Relaxed structures from a DFT study of a 7-layer stack of WS2 in AbA BcB CaC AbA BcB CaC AbA stacking; sites lettered from the bottom, anions in capitals

They can include metastable forms, forms that only their symmetry keeps from distorting, and reference structures, such as a clean host or a free molecule. Many lattices were held, and may come from another functional.

A free-standing sheet (14 S and 7 W atoms), relaxed in r2SCAN+rVV10:
21
Lattice="2.7482 -1.5867 0 2.7482 1.5867 0 0 0 56" pbc="T T F"
S 0 0 7.679
W 1.832 0 9.243
S 0 0 10.809
S 1.832 0 13.94
W 3.664 0 15.505
S 1.832 0 17.07
S 3.664 0 20.189
W 0 0 21.753
S 3.664 0 23.319
S 0 0 26.435
W 1.832 0 27.999
S 0 0 29.565
S 1.832 0 32.681
W 3.664 0 34.246
S 1.832 0 35.811
S 3.664 0 38.931
W 0 0 40.495
S 3.664 0 42.06
S 0 0 45.192
W 1.832 0 46.756
S 0 0 48.321

A free-standing sheet (14 S and 7 W atoms), relaxed in rev-vdW-DF2:
21
Lattice="2.7455 -1.5851 0 2.7455 1.5851 0 0 0 56" pbc="T T F"
S 0 0 7.793
W 1.83 0 9.371
S 0 0 10.951
S 1.83 0 14.002
W 3.661 0 15.581
S 1.83 0 17.161
S 3.661 0 20.211
W 0 0 21.79
S 3.661 0 23.37
S 0 0 26.421
W 1.83 0 28
S 0 0 29.58
S 1.83 0 32.63
W 3.661 0 34.209
S 1.83 0 35.789
S 3.661 0 38.84
W 0 0 40.419
S 3.661 0 41.999
S 0 0 45.05
W 1.83 0 46.629
S 0 0 48.208

A free-standing sheet (14 S and 7 W atoms), relaxed in optB86b-vdW:
21
Lattice="2.7439 -1.5842 0 2.7439 1.5842 0 0 0 56" pbc="T T F"
S 0 0 7.743
W 1.829 0 9.322
S 0 0 10.902
S 1.829 0 13.97
W 3.659 0 15.549
S 1.829 0 17.13
S 3.659 0 20.195
W 0 0 21.775
S 3.659 0 23.355
S 0 0 26.42
W 1.829 0 28
S 0 0 29.58
S 1.829 0 32.645
W 3.659 0 34.224
S 1.829 0 35.805
S 3.659 0 38.871
W 0 0 40.45
S 3.659 0 42.03
S 0 0 45.099
W 1.829 0 46.678
S 0 0 48.257

A free-standing sheet (14 S and 7 W atoms), relaxed in LDA:
21
Lattice="2.7114 -1.5654 0 2.7114 1.5654 0 0 0 56" pbc="T T F"
S 0 0 8.223
W 1.808 0 9.787
S 0 0 11.354
S 1.808 0 14.286
W 3.615 0 15.852
S 1.808 0 17.418
S 3.615 0 20.359
W 0 0 21.924
S 3.615 0 23.491
S 0 0 26.434
W 1.808 0 27.999
S 0 0 29.566
S 1.808 0 32.509
W 3.615 0 34.075
S 1.808 0 35.641
S 3.615 0 38.582
W 0 0 40.147
S 3.615 0 41.714
S 0 0 44.647
W 1.808 0 46.213
S 0 0 47.777
